Relaxed structures from a DFT study of Cl on C's site in a stack of monoclinic HfO2(001) between Ti3AlC(001) electrodes

They can include metastable forms and reference structures, such as a clean host or a free molecule. Learned potentials proposed many of the starting structures, and made any amorphous part.

A periodic cell (Al24C15ClHf60O120Ti56, net moment 0.1 μB), relaxed in r2SCAN:
276
Lattice="11.465 0 0 0.1213 11.555 0 -0.1703 -0.0264 27.0617" pbc="T T T"
Al 5.277 0.029 0.01
Al 11.007 0.026 0.048
Ti 5.631 3.108 -0.001
Ti 2.599 6.067 0.039
Al 8.385 8.833 0.018
Al 8.298 3.084 0.224
Al 5.455 5.787 0.197
Al 2.555 8.802 0.178
Ti 1.085 1.578 1.813
Ti 6.88 10.218 1.838
C 2.469 0.113 1.945
Ti 3.915 1.573 1.852
Ti 1.124 4.413 1.887
Ti 9.737 7.307 1.935
C 8.215 0.102 2.038
Ti 6.766 1.522 2.021
Ti 9.682 1.531 2.047
Ti 3.934 4.398 2.005
Ti 6.919 7.359 1.978
C 5.441 8.757 1.987
C 11.179 8.765 2.016
Ti 4.05 10.235 2.012
Ti 9.723 10.186 1.974
C 5.387 2.995 2.087
C 11.118 2.988 2.053
Ti 9.742 4.468 2.135
C 2.548 5.873 2.108
C 8.297 5.881 2.071
Ti 1.089 7.276 2.057
Ti 4.029 7.283 2.124
Ti 1.13 10.235 2.061
Ti 6.837 4.459 2.201
Ti 2.506 0.208 4.045
Ti 8.146 0.021 4.115
Al 5.338 0.118 4.123
Al 11.071 0.121 4.094
Al 2.542 2.979 4.149
Ti 11.093 8.698 4.113
Al 2.58 8.756 4.096
Ti 5.547 8.833 4.095
Al 8.312 8.762 4.121
Ti 5.313 2.936 4.16
Al 8.236 2.979 4.187
Ti 11.234 3.02 4.151
Ti 2.499 5.756 4.179
Al 5.427 5.852 4.211
Ti 8.33 5.949 4.209
Al 11.155 5.865 4.182
Ti 1.127 10.212 6.044
C 2.469 0.087 6.142
Ti 4.003 7.346 6.145
C 8.232 0.101 6.224
Ti 6.759 1.489 6.194
Ti 9.68 1.534 6.169
C 11.171 8.746 6.216
C 5.458 8.786 6.169
Ti 4.051 10.247 6.159
Ti 9.707 10.153 6.205
Ti 3.915 1.499 6.296
Ti 1.103 1.575 6.277
C 11.127 2.998 6.251
Ti 3.997 4.388 6.308
Ti 6.842 4.378 6.278
Ti 9.724 4.452 6.297
C 2.587 5.868 6.277
Ti 1.1 7.27 6.276
Ti 6.941 7.399 6.283
C 8.26 5.87 6.364
Ti 9.72 7.318 6.39
Ti 6.885 10.239 6.391
Ti 1.157 4.402 6.474
Cl 5.397 2.883 7.47
Al 2.577 8.88 8.028
Al 11.055 0.028 8.098
Al 5.418 6.032 8.062
Al 8.38 2.922 8.206
Ti 2.3 0.003 8.255
Al 2.555 2.998 8.325
Al 11.102 5.845 8.257
Ti 5.391 8.655 8.258
Ti 11.333 8.933 8.337
Al 5.363 11.49 8.338
Ti 8.276 0.173 8.373
Ti 11.124 2.747 8.397
Ti 2.665 6.163 8.421
Ti 8.275 5.627 8.532
Al 8.429 8.846 8.468
Ti 5.744 3.945 9.489
O 3.475 3.251 9.943
O 10.255 5.852 9.938
O 2.444 0.689 10.035
O 5.656 8.277 10.146
O 5.123 0.002 10.272
O 8.035 0.618 10.289
O 11.29 8.688 10.281
O 0.273 2.405 10.357
O 7.363 4.749 10.415
O 2.588 6.744 10.459
Hf 6.362 6.505 10.922
Hf 1.826 8.552 10.883
Hf 3.991 1.589 11.009
Hf 10.908 4.134 10.961
Hf 9.012 10.542 11.037
Hf 7.84 2.56 11.146
Hf 0.808 0.664 11.248
O 5.791 2.647 11.336
Hf 3.2 4.991 11.285
Hf 10.107 7.388 11.298
Hf 5.444 9.845 11.352
O 10.363 0.114 11.729
O 1.203 4.722 11.696
O 8.11 7.123 11.727
O 3.495 9.45 11.661
O 9.64 3.091 12.175
O 5.08 5.47 12.231
O 7.36 10.075 12.201
O 2.725 0.799 12.445
O 0.517 7.617 12.389
O 1.24 10.179 12.465
O 3.559 3.197 12.566
O 10.368 5.593 12.577
O 8.044 1.076 12.734
O 5.838 7.924 12.664
O 9.677 8.879 12.778
O 7.382 3.847 13.034
O 0.466 1.663 13.061
O 5.102 10.872 13.138
O 2.836 6.094 13.157
Hf 9.943 1.235 13.521
Hf 5.432 3.594 13.463
Hf 0.831 5.843 13.543
Hf 7.703 8.196 13.504
Hf 3.074 10.478 13.514
Hf 9.059 4.551 13.88
Hf 4.537 6.87 13.937
Hf 11.461 9.189 13.875
Hf 6.901 11.536 13.921
Hf 2.227 2.243 13.981
O 5.769 1.749 14.222
O 1.274 4.016 14.322
O 8.232 6.412 14.315
O 3.57 8.649 14.284
O 10.57 11.006 14.337
O 9.982 2.886 14.854
O 5.456 5.161 14.869
O 0.9 7.488 14.932
O 7.777 9.817 14.859
O 3.095 0.519 14.97
O 8.472 0.788 15.218
O 3.88 3.128 15.185
O 10.811 5.432 15.178
O 6.255 7.744 15.207
O 1.635 10.046 15.152
O 10.304 8.799 15.617
O 8.052 4.264 15.718
O 1.141 1.916 15.779
O 3.565 6.589 15.819
O 5.9 11.232 15.788
Hf 4.771 1.436 16.13
Hf 0.222 3.746 16.131
Hf 7.147 6.068 16.146
Hf 2.565 8.355 16.143
Hf 9.477 10.659 16.123
Hf 8.531 2.447 16.528
Hf 10.876 7.06 16.544
Hf 1.63 0.108 16.581
Hf 3.969 4.737 16.561
Hf 6.307 9.387 16.552
O 6.516 2.178 16.885
O 1.959 4.482 16.904
O 4.3 9.124 16.899
O 8.876 6.709 16.982
O 11.211 11.305 16.954
O 3.534 0.404 17.548
O 10.414 2.711 17.475
O 5.869 5.04 17.524
O 1.303 7.33 17.532
O 8.206 9.648 17.514
O 8.82 0.563 17.786
O 4.249 2.862 17.777
O 11.163 5.188 17.802
O 6.61 7.501 17.812
O 2.047 9.791 17.824
O 10.505 8.149 18.34
O 1.259 1.11 18.405
O 8.157 3.502 18.35
O 3.612 5.696 18.448
O 5.943 10.353 18.415
Hf 10.708 0.832 18.745
Hf 6.153 3.161 18.732
Hf 1.599 5.453 18.766
Hf 8.5 7.789 18.782
Hf 3.944 10.08 18.783
Hf 3.003 1.82 19.183
Hf 9.878 4.185 19.159
Hf 5.348 6.475 19.196
Hf 0.769 8.763 19.199
Hf 7.686 11.09 19.175
O 6.631 1.348 19.528
O 1.996 3.585 19.503
O 4.347 8.241 19.54
O 11.362 10.596 19.622
O 9.061 6.042 19.68
O 10.762 2.504 20.04
O 3.897 0.14 20.148
O 1.666 7.087 20.134
O 6.275 4.779 20.167
O 8.578 9.414 20.155
O 4.686 2.744 20.347
O 9.254 0.408 20.371
O 0.137 5.03 20.448
O 7.019 7.356 20.419
O 2.459 9.648 20.535
O 8.789 3.855 20.95
O 11.137 8.415 21.003
O 6.641 10.807 21.006
O 1.964 1.486 21.075
O 4.364 6.182 21.064
Hf 5.53 1.014 21.335
Hf 0.999 3.308 21.341
Hf 7.922 5.662 21.44
Hf 3.399 7.95 21.436
Hf 10.293 10.293 21.404
Hf 9.239 2.05 21.72
Hf 4.853 4.329 21.797
Hf 0.231 6.644 21.819
Hf 7.102 9.002 21.83
Hf 2.466 11.23 21.921
O 2.798 3.958 22.111
O 7.28 1.637 22.224
O 5.091 8.738 22.208
O 0.512 10.898 22.382
O 11.136 2.273 22.506
O 9.732 5.968 22.503
O 2.101 6.86 22.669
O 4.24 0.035 22.782
O 6.681 4.641 22.832
O 9.065 9.228 22.762
O 9.559 0.232 22.944
O 5.029 2.458 22.891
O 7.428 7.2 22.975
O 0.53 4.728 23.139
O 2.844 9.339 23.29
O 8.858 3.145 23.571
O 11.324 7.773 23.605
O 4.432 5.313 23.671
O 6.779 10.082 23.673
O 1.937 0.715 23.867
Hf 2.478 4.878 23.924
Hf -0.069 0.855 23.975
Hf 9.316 7.387 24.049
Hf 6.974 2.538 24.083
Hf 4.8 9.784 24.112
Hf 3.773 1.585 24.321
Hf 10.287 4.317 24.296
Hf 6.143 6.169 24.424
Hf 8.645 10.674 24.376
Hf 1.614 8.144 24.498
O 5.339 7.976 24.868
O 7.621 0.815 24.963
O 2.651 3.205 25.017
O 8.203 5.939 24.994
O 11.121 2.61 25.052
O 2.25 6.397 25.176
O 5.354 2.367 25.305
O 10.565 11.235 25.311
O 9.033 8.856 25.414
O 4.294 11.451 25.413
Al 2.413 3.028 26.942
Ti 5.18 8.487 26.901
Ti 2.538 11.422 26.919
Ti 7.915 0.363 26.993
Ti 10.877 3.021 26.961
Ti 8.011 5.671 26.968
Al 10.904 5.812 26.966
Ti 11.045 8.708 26.98

A periodic cell (Al24C15ClHf60O120Ti56, net moment 1.5 μB), relaxed in r2SCAN:
276
Lattice="11.465 0 0 0.1213 11.555 0 -0.1703 -0.0264 27.0617" pbc="T T T"
Al 5.291 0.052 0.012
Ti 5.639 3.138 -0.002
Ti 2.628 6.089 0.037
Al 8.399 8.859 0.025
Al 11.025 0.055 0.06
Al 8.316 3.108 0.214
Al 5.475 5.816 0.21
Al 2.575 8.831 0.172
Ti 1.086 1.588 1.838
Ti 6.906 10.237 1.842
Ti 3.924 1.611 1.864
Ti 1.164 4.425 1.885
Ti 9.738 7.354 1.933
C 2.489 0.144 1.972
Ti 6.757 1.524 1.994
C 11.135 3.017 2.045
Ti 3.979 4.447 2.032
Ti 1.09 7.288 2.043
Ti 6.919 7.374 2.01
C 5.459 8.789 2.002
C 11.197 8.796 2.014
Ti 9.752 10.231 1.989
Ti 4.083 10.281 2.011
C 8.23 0.129 2.052
Ti 9.674 1.58 2.065
C 5.407 3.023 2.092
Ti 9.78 4.518 2.123
C 2.571 5.903 2.102
C 8.313 5.909 2.068
Ti 4.025 7.34 2.134
Ti 1.17 10.245 2.074
Ti 6.881 4.456 2.21
Ti 8.118 0.084 4.13
Ti 2.55 0.236 4.08
Al 11.095 0.154 4.093
Al 2.558 3.019 4.114
Ti 11.253 3.06 4.141
Ti 11.113 8.721 4.11
Al 2.605 8.792 4.103
Al 8.322 8.804 4.126
Ti 5.554 8.898 4.116
Al 5.364 0.163 4.153
Ti 5.364 2.932 4.185
Al 8.263 2.993 4.173
Ti 2.514 5.798 4.174
Al 5.459 5.893 4.185
Al 11.184 5.903 4.159
Ti 8.378 5.976 4.202
Ti 1.18 10.229 6.034
Ti 9.676 1.59 6.134
Ti 4.011 7.374 6.122
C 2.524 0.135 6.203
C 8.184 0.201 6.214
Ti 3.877 1.698 6.239
C 11.159 3.016 6.243
Ti 4.107 4.455 6.225
Ti 9.816 4.528 6.247
C 5.476 8.805 6.202
C 11.182 8.799 6.209
Ti 9.718 10.236 6.182
Ti 4.108 10.311 6.217
Ti 1.11 1.569 6.259
Ti 6.91 4.362 6.271
C 2.615 5.886 6.274
Ti 1.093 7.276 6.259
Ti 6.927 7.38 6.259
Ti 1.212 4.401 6.423
C 8.292 5.886 6.352
Ti 9.71 7.395 6.378
Ti 6.941 10.234 6.425
Ti 6.649 1.56 6.502
Al 5.402 5.949 8.033
Al 2.606 8.86 8.005
Al 11.04 0.064 8.065
Al 8.489 2.968 8.142
Al 11.139 5.875 8.233
Ti 5.415 8.54 8.289
Ti 11.387 8.989 8.325
Ti 2.287 11.453 8.274
Ti 8.338 0.19 8.361
Cl 4.943 1.933 8.399
Ti 11.176 2.763 8.375
Al 2.527 3.295 8.386
Ti 2.645 6.226 8.403
Ti 8.372 5.66 8.494
Al 8.465 8.883 8.486
Al 5.528 11.193 8.52
Ti 6.181 3.85 9.064
O 10.239 5.853 9.905
O 2.498 0.65 9.977
O 3.121 3.209 10.103
O 7.983 0.644 10.247
O 5.651 8.181 10.174
O 11.281 8.626 10.242
O 0.254 2.393 10.341
O 7.411 4.692 10.388
O 2.545 6.71 10.444
O 5.236 11.457 10.355
Hf 10.869 4.119 10.941
Hf 6.368 6.405 10.909
Hf 1.793 8.531 10.87
Hf 3.973 1.602 11.03
Hf 8.949 10.595 11.069
Hf 0.826 0.637 11.196
Hf 7.807 2.552 11.155
Hf 3.122 4.951 11.273
Hf 10.083 7.379 11.295
O 5.771 2.592 11.365
Hf 5.411 9.736 11.403
O 10.374 0.098 11.692
O 1.143 4.718 11.711
O 8.086 7.083 11.719
O 3.465 9.379 11.687
O 5.04 5.392 12.147
O 9.623 3.061 12.164
O 7.328 10.022 12.227
O 2.719 0.76 12.424
O 0.494 7.597 12.389
O 1.219 10.155 12.466
O 3.539 3.164 12.601
O 10.33 5.576 12.566
O 8.056 0.984 12.701
O 5.821 7.848 12.678
O 9.657 8.845 12.788
O 0.466 1.631 13.039
O 7.37 3.823 13.021
O 2.808 6.056 13.156
O 5.081 10.793 13.184
Hf 5.415 3.554 13.45
Hf 9.951 1.209 13.505
Hf 0.796 5.82 13.546
Hf 7.685 8.16 13.509
Hf 3.049 10.444 13.523
Hf 9.046 4.524 13.878
Hf 4.501 6.831 13.931
Hf 11.445 9.163 13.873
Hf 6.882 11.494 13.926
Hf 2.205 2.212 13.979
O 5.763 1.714 14.218
O 1.256 3.991 14.322
O 8.221 6.382 14.317
O 3.545 8.61 14.292
O 10.557 10.983 14.328
O 9.972 2.858 14.843
O 5.438 5.139 14.841
O 0.881 7.463 14.935
O 7.766 9.785 14.867
O 3.077 0.494 14.967
O 8.457 0.767 15.21
O 3.872 3.098 15.194
O 10.79 5.408 15.175
O 6.243 7.719 15.213
O 1.62 10.019 15.157
O 10.293 8.782 15.623
O 8.035 4.236 15.711
O 1.121 1.891 15.778
O 3.55 6.56 15.821
O 5.896 11.21 15.801
Hf 4.762 1.411 16.132
Hf 0.21 3.723 16.131
Hf 7.134 6.045 16.144
Hf 2.553 8.329 16.148
Hf 9.462 10.64 16.121
Hf 8.518 2.422 16.523
Hf 10.861 7.04 16.546
Hf 1.617 0.086 16.583
Hf 3.955 4.708 16.559
Hf 6.296 9.36 16.556
O 6.504 2.159 16.885
O 1.946 4.457 16.907
O 4.287 9.103 16.902
O 8.861 6.688 16.984
O 11.197 11.287 16.954
O 3.521 0.383 17.548
O 10.4 2.691 17.471
O 5.854 5.019 17.516
O 1.289 7.308 17.534
O 8.196 9.629 17.518
O 8.807 0.545 17.784
O 4.238 2.84 17.782
O 11.151 5.169 17.801
O 6.598 7.481 17.816
O 2.035 9.771 17.828
O 8.146 3.487 18.348
O 10.494 8.13 18.342
O 1.248 1.094 18.406
O 3.601 5.676 18.449
O 5.932 10.331 18.422
Hf 10.696 0.818 18.744
Hf 6.143 3.146 18.732
Hf 1.587 5.438 18.767
Hf 8.488 7.775 18.784
Hf 3.933 10.065 18.786
Hf 2.993 1.803 19.185
Hf 9.864 4.171 19.158
Hf 5.334 6.458 19.195
Hf 0.756 8.748 19.201
Hf 7.674 11.074 19.175
O 6.621 1.333 19.528
O 1.988 3.57 19.507
O 4.336 8.225 19.543
O 11.353 10.583 19.624
O 9.052 6.029 19.683
O 10.751 2.491 20.039
O 1.656 7.074 20.135
O 3.89 0.127 20.151
O 6.266 4.768 20.166
O 8.569 9.401 20.158
O 9.245 0.397 20.372
O 4.678 2.732 20.351
O 7.01 7.345 20.422
O 0.13 5.018 20.45
O 2.452 9.637 20.54
O 8.779 3.845 20.952
O 11.127 8.405 21.006
O 6.634 10.798 21.009
O 1.957 1.475 21.079
O 4.355 6.171 21.066
Hf 5.524 1.005 21.337
Hf 0.996 3.299 21.343
Hf 7.916 5.654 21.443
Hf 3.394 7.941 21.439
Hf 10.288 10.284 21.406
Hf 9.236 2.042 21.719
Hf 4.847 4.32 21.799
Hf 0.224 6.634 21.821
Hf 7.094 8.993 21.831
Hf 2.461 11.22 21.927
O 2.793 3.949 22.118
O 7.276 1.631 22.224
O 5.083 8.73 22.214
O 0.507 10.889 22.391
O 11.132 2.264 22.506
O 9.723 5.964 22.508
O 2.094 6.856 22.671
O 4.233 0.032 22.786
O 6.677 4.634 22.837
O 9.056 9.225 22.765
O 9.555 0.227 22.946
O 5.027 2.451 22.891
O 7.421 7.196 22.976
O 0.524 4.726 23.141
O 2.838 9.338 23.297
O 8.859 3.142 23.572
O 11.318 7.767 23.605
O 4.428 5.312 23.672
O 6.772 10.083 23.673
O 1.935 0.716 23.878
Hf 2.472 4.882 23.927
Hf -0.072 0.853 23.979
Hf 6.973 2.54 24.079
Hf 9.31 7.393 24.05
Hf 4.794 9.787 24.119
Hf 3.772 1.591 24.326
Hf 10.285 4.318 24.301
Hf 6.136 6.173 24.43
Hf 8.635 10.678 24.375
Hf 1.607 8.147 24.501
O 5.344 7.982 24.878
O 7.614 0.82 24.968
O 2.654 3.213 25.024
O 8.197 5.951 25
O 11.131 2.615 25.051
O 2.263 6.407 25.176
O 5.353 2.395 25.304
O 10.546 11.261 25.329
O 9.039 8.868 25.415
O 4.311 11.466 25.418
Ti 5.202 8.513 26.912
Ti 2.541 11.458 26.936
Ti 7.941 0.373 26.995
Al 2.433 3.049 26.952
Ti 10.901 3.037 26.96
Ti 8.022 5.702 26.975
Al 10.92 5.837 26.956
Ti 11.056 8.744 26.979

A periodic cell (Al24C15ClHf60O120Ti56, net moment 0.5 μB), relaxed in r2SCAN:
276
Lattice="11.465 0 0 0.1213 11.555 0 -0.1703 -0.0264 27.0617" pbc="T T T"
Ti 2.731 6.126 0.034
Al 8.496 8.867 0.018
Al 11.169 0.083 0.07
Al 8.403 3.131 0.206
Al 5.577 5.84 0.212
Al 2.692 8.845 0.182
Ti 4.065 1.605 1.84
Ti 1.226 1.657 1.838
Ti 6.998 10.293 1.804
C 2.593 0.175 1.948
Ti 1.234 4.498 1.879
Ti 9.875 7.363 1.928
C 8.338 0.164 1.988
Ti 6.896 1.587 2.014
C 11.245 3.057 2.041
Ti 4.045 4.433 2.003
C 8.417 5.947 2.036
Ti 7.056 7.438 1.969
C 5.566 8.824 1.989
C 11.309 8.83 2.033
Ti 9.845 10.242 1.966
Ti 4.179 10.299 2.002
Ti 9.816 1.597 2.064
C 5.518 3.053 2.078
Ti 9.863 4.534 2.136
C 2.681 5.93 2.105
Ti 1.231 7.344 2.075
Ti 4.165 7.338 2.132
Ti 1.271 10.284 2.102
Ti 6.96 4.524 2.185
Ti 8.268 0.117 4.086
Al 11.202 0.185 4.081
Ti 2.672 0.275 4.056
Al 2.683 3.022 4.132
Al 8.39 3.077 4.117
Ti 11.405 3.09 4.134
Al 2.715 8.807 4.104
Al 8.43 8.847 4.1
Ti 11.218 8.759 4.118
Ti 5.672 8.909 4.103
Al 5.464 0.183 4.15
Ti 5.425 2.959 4.16
Ti 2.636 5.791 4.18
Al 5.557 5.916 4.173
Al 11.303 5.934 4.163
Ti 8.48 6.054 4.167
Ti 1.258 10.313 6.033
Ti 9.813 1.595 6.08
Ti 6.996 1.814 6.14
Ti 4.148 7.364 6.137
C 2.647 0.205 6.152
C 8.27 0.199 6.19
C 11.261 3.054 6.236
Ti 6.956 4.51 6.19
Ti 9.882 4.535 6.204
C 5.565 8.825 6.21
C 11.308 8.837 6.209
Ti 9.797 10.238 6.161
Ti 4.139 10.271 6.166
Ti 1.282 1.68 6.277
Ti 4.16 4.321 6.269
C 2.75 5.877 6.276
C 8.412 5.948 6.303
Ti 1.264 7.345 6.264
Ti 7.087 7.48 6.251
Ti 6.963 10.306 6.314
Ti 9.876 7.398 6.362
Ti 1.275 4.481 6.457
Ti 4.218 1.481 6.567
Al 11.089 0.095 8.037
Al 5.521 5.987 7.981
Al 8.653 3.088 8.134
Al 2.717 8.928 8.068
Ti 2.245 0.048 8.273
Ti 8.349 0.312 8.292
Cl 6.056 1.464 8.29
Al 2.806 3.094 8.296
Al 11.206 5.881 8.255
Ti 5.611 8.602 8.331
Ti 11.473 9.009 8.323
Ti 11.314 2.787 8.365
Ti 8.411 5.773 8.428
Ti 2.765 6.228 8.376
Al 8.529 8.953 8.435
Al 5.046 11.054 8.694
Ti 6.12 3.75 8.89
O 10.203 5.855 9.889
O 2.369 0.633 10.066
O 3.228 3.261 10.081
O 7.947 0.681 10.222
O 5.603 7.996 10.187
O 11.29 8.566 10.214
O 0.224 2.39 10.365
O 7.295 4.576 10.357
O 2.544 6.642 10.406
O 4.963 -0.011 10.482
Hf 10.806 4.103 10.932
Hf 6.339 6.294 10.945
Hf 1.776 8.454 10.889
Hf 8.837 10.636 11.041
Hf 3.87 1.6 11.085
Hf 7.703 2.566 11.162
Hf 0.728 0.62 11.254
Hf 3.063 4.915 11.335
Hf 10.054 7.37 11.298
Hf 5.348 9.66 11.281
O 5.693 2.522 11.493
O 10.284 0.059 11.72
O 1.079 4.701 11.721
O 8.057 7.036 11.695
O 3.422 9.306 11.7
O 9.538 3.044 12.144
O 4.974 5.334 12.171
O 7.253 9.971 12.172
O 0.453 7.567 12.392
O 2.631 0.745 12.484
O 1.174 10.125 12.457
O 3.438 3.157 12.64
O 10.276 5.559 12.564
O 7.974 0.937 12.692
O 5.778 7.787 12.68
O 9.61 8.817 12.78
O 7.303 3.832 13.038
O 0.374 1.619 13.064
O 2.747 6.041 13.17
O 5.023 10.749 13.153
Hf 9.852 1.189 13.521
Hf 5.348 3.507 13.474
Hf 7.629 8.14 13.486
Hf 3.021 10.412 13.518
Hf 0.73 5.797 13.564
Hf 8.985 4.515 13.885
Hf 4.457 6.809 13.946
Hf 11.394 9.153 13.874
Hf 6.781 11.448 13.901
Hf 2.127 2.179 14.017
O 5.705 1.681 14.251
O 1.193 3.973 14.34
O 8.161 6.369 14.318
O 3.497 8.581 14.308
O 10.502 10.967 14.333
O 9.907 2.847 14.847
O 7.703 9.764 14.841
O 5.378 5.114 14.863
O 0.82 7.444 14.938
O 3.021 0.463 14.993
O 8.404 0.754 15.21
O 3.811 3.067 15.211
O 10.727 5.393 15.183
O 6.18 7.695 15.218
O 1.566 9.993 15.16
O 10.234 8.766 15.619
O 7.978 4.222 15.721
O 1.05 1.866 15.799
O 3.488 6.534 15.834
O 5.83 11.176 15.797
Hf 4.706 1.382 16.148
Hf 0.147 3.707 16.145
Hf 7.074 6.028 16.149
Hf 9.403 10.625 16.117
Hf 2.499 8.307 16.156
Hf 8.457 2.404 16.529
Hf 10.803 7.031 16.549
Hf 1.562 0.055 16.594
Hf 3.9 4.685 16.569
Hf 6.234 9.336 16.553
O 6.449 2.138 16.897
O 1.887 4.43 16.921
O 4.228 9.08 16.914
O 8.805 6.674 16.983
O 11.138 11.258 16.965
O 10.341 2.672 17.482
O 5.798 5 17.527
O 1.23 7.29 17.54
O 8.135 9.611 17.504
O 3.463 0.36 17.563
O 8.751 0.528 17.786
O 4.183 2.819 17.794
O 11.094 5.152 17.808
O 6.541 7.461 17.821
O 1.98 9.754 17.837
O 10.437 8.124 18.34
O 1.191 1.078 18.412
O 8.092 3.469 18.36
O 5.877 10.312 18.421
O 3.543 5.657 18.457
Hf 10.642 0.802 18.747
Hf 6.086 3.13 18.742
Hf 1.531 5.415 18.776
Hf 8.433 7.761 18.78
Hf 3.879 10.052 18.797
Hf 2.936 1.785 19.195
Hf 9.811 4.154 19.165
Hf 5.276 6.439 19.2
Hf 0.701 8.732 19.205
Hf 7.618 11.059 19.17
O 6.562 1.315 19.528
O 1.936 3.554 19.527
O 4.281 8.209 19.55
O 11.316 10.576 19.641
O 8.999 6.015 19.681
O 10.7 2.476 20.055
O 1.601 7.06 20.138
O 8.509 9.386 20.143
O 3.844 0.117 20.153
O 6.215 4.754 20.177
O 9.196 0.378 20.376
O 4.624 2.722 20.36
O 6.954 7.326 20.425
O 0.079 4.999 20.46
O 2.397 9.628 20.557
O 8.741 3.837 20.964
O 11.07 8.391 21.003
O 6.573 10.781 21
O 1.903 1.457 21.083
O 4.294 6.153 21.066
Hf 5.468 0.989 21.336
Hf 0.944 3.278 21.367
Hf 7.875 5.643 21.443
Hf 3.334 7.927 21.442
Hf 10.252 10.275 21.411
Hf 9.205 2.026 21.725
Hf 4.796 4.314 21.806
Hf 0.178 6.618 21.82
Hf 7.025 8.975 21.808
Hf 2.388 11.216 21.957
O 2.741 3.936 22.14
O 7.236 1.618 22.208
O 5.021 8.709 22.216
O 11.109 2.197 22.521
O 9.681 5.981 22.501
O 0.448 10.855 22.451
O 2.042 6.84 22.678
O 8.979 9.226 22.733
O 4.167 0.024 22.789
O 6.639 4.621 22.839
O 4.987 2.439 22.889
O 9.515 0.207 22.952
O 7.376 7.191 22.986
O 0.452 4.723 23.161
O 2.787 9.327 23.312
O 8.832 3.121 23.566
O 11.274 7.777 23.593
O 6.684 10.093 23.636
O 4.396 5.313 23.682
O 1.88 0.747 23.893
Hf 2.415 4.895 23.933
Hf 9.278 7.442 24.021
Hf 11.311 0.855 24.056
Hf 6.925 2.548 24.055
Hf 4.729 9.766 24.123
Hf 3.733 1.597 24.325
Hf 10.184 4.359 24.337
Hf 8.506 10.703 24.318
Hf 6.124 6.148 24.428
Hf 1.555 8.157 24.523
O 7.505 0.834 24.942
O 8.292 5.879 24.935
O 5.35 7.973 24.873
O 11.098 2.675 25.042
O 2.644 3.234 25.034
O 2.282 6.433 25.181
O 5.317 2.438 25.301
O 8.952 8.924 25.353
O 4.334 11.481 25.41
O 10.071 -0.021 25.478
Ti 8.237 0.412 26.924
Al 2.507 3.083 26.949
Ti 8.141 5.719 26.945
Ti 5.295 8.527 26.899
Ti 2.595 11.455 26.9
Al 5.242 0.063 27.018
Ti 5.553 3.144 27.045
Ti 10.964 3.084 26.962
Al 11.025 5.884 26.964
Ti 11.199 8.779 27.007
